Relaxed structures from a DFT study of the reaction H* → H(g) (desorption of a radical) at a surface Ga atom at the trench's edge on otherwise clean GaAs(001)-β2(2×4)

They can include metastable forms and reference structures, such as a clean host or a free molecule. Learned potentials proposed many of the starting structures, and made any amorphous part.

A slab (As56Ga44H25, net moment 1 μB), relaxed in r2SCAN+rVV10 with the first 56 atoms held:
125
Lattice="15.9741 0 0 0 15.9741 0 0 0 22.5" pbc="T T F"
H 0.833 0 6
H 3.16 0 6
H 7.154 0 6
H 8.82 0 6
H 11.147 0 6
H 15.141 0 6
H 3.16 3.994 6
H 4.827 3.994 6
H 7.154 3.994 6
H 11.147 3.994 6
H 12.814 3.994 6
H 15.141 3.994 6
H 0.833 7.987 6
H 3.16 7.987 6
H 7.154 7.987 6
H 8.82 7.987 6
H 11.147 7.987 6
H 15.141 7.987 6
H 3.16 11.981 6
H 4.827 11.981 6
H 7.154 11.981 6
H 11.147 11.981 6
H 12.814 11.981 6
H 15.141 11.981 6
As 1.997 0 6.994
As 5.99 0 6.994
As 9.984 0 6.994
As 13.977 0 6.994
As 1.997 3.994 6.994
As 5.99 3.994 6.994
As 9.984 3.994 6.994
As 13.977 3.994 6.994
As 1.997 7.987 6.994
As 5.99 7.987 6.994
As 9.984 7.987 6.994
As 13.977 7.987 6.994
As 1.997 11.981 6.994
As 5.99 11.981 6.994
As 9.984 11.981 6.994
As 13.977 11.981 6.994
Ga 1.997 1.997 8.406
Ga 5.99 1.997 8.406
Ga 9.984 1.997 8.406
Ga 13.977 1.997 8.406
Ga 1.997 5.99 8.406
Ga 5.99 5.99 8.406
Ga 9.984 5.99 8.406
Ga 13.977 5.99 8.406
Ga 1.997 9.984 8.406
Ga 5.99 9.984 8.406
Ga 9.984 9.984 8.406
Ga 13.977 9.984 8.406
Ga 1.997 13.977 8.406
Ga 5.99 13.977 8.406
Ga 9.984 13.977 8.406
Ga 13.977 13.977 8.406
As 4.012 2.005 9.806
As 11.973 1.966 9.758
As 0.047 2.076 9.758
As 8.004 2.09 9.81
As 8.002 5.906 9.804
As 4.013 5.978 9.809
As 4.014 10.001 9.808
As 8.006 10.046 9.815
As 11.972 9.955 9.757
As 0.047 10.065 9.757
As 8.003 13.896 9.808
As 4.014 13.971 9.809
As 12.048 5.991 9.911
As 15.955 5.951 9.896
As 15.956 13.941 9.896
As 12.048 13.981 9.902
Ga 8.057 0.007 11.069
Ga 4.067 7.987 11.149
Ga 8.088 7.962 11.094
Ga 4.075 0.003 11.16
Ga 12.331 0.076 11.226
Ga 15.781 0.107 11.162
Ga 12.301 8.072 11.241
Ga 15.767 8.092 11.153
Ga 12.161 3.878 11.294
Ga 15.899 3.919 11.347
Ga 4.089 3.988 11.282
Ga 12.208 11.882 11.262
Ga 15.914 11.911 11.346
Ga 4.098 11.988 11.289
Ga 8.055 11.972 11.345
Ga 8.075 4.01 11.364
As 10.15 0.002 12.417
As 1.937 8.005 12.44
As 10.147 7.953 12.441
As 1.948 0.015 12.452
As 6.088 0.003 12.464
As 6.087 8.007 12.456
As 14.075 0.734 12.816
As 14.026 3.271 12.814
As 2.078 3.985 12.756
As 6.057 3.975 12.829
As 10.075 4.007 12.775
As 14.07 8.725 12.813
As 14.034 11.262 12.81
As 2.086 11.986 12.759
As 6.063 11.991 12.842
As 10.093 11.987 12.767
Ga 2.682 1.852 13.825
Ga 9.499 1.863 13.797
Ga 2.629 6.139 13.79
Ga 2.665 9.846 13.81
Ga 9.514 9.842 13.788
Ga 2.672 14.134 13.805
Ga 9.471 14.129 13.798
Ga 5.947 6.163 14.046
Ga 6.082 1.788 14.112
Ga 10.14 6.128 14.096
Ga 6.046 9.798 14.1
Ga 6.079 14.188 14.105
H 11.395 6.147 15.006
As 8.041 6.819 15.215
As 4.134 1.25 15.616
As 8.045 1.259 15.599
As 4.08 6.735 15.591
As 4.111 9.243 15.606
As 8.029 9.252 15.573
As 4.126 14.717 15.603
As 8.032 14.723 15.606
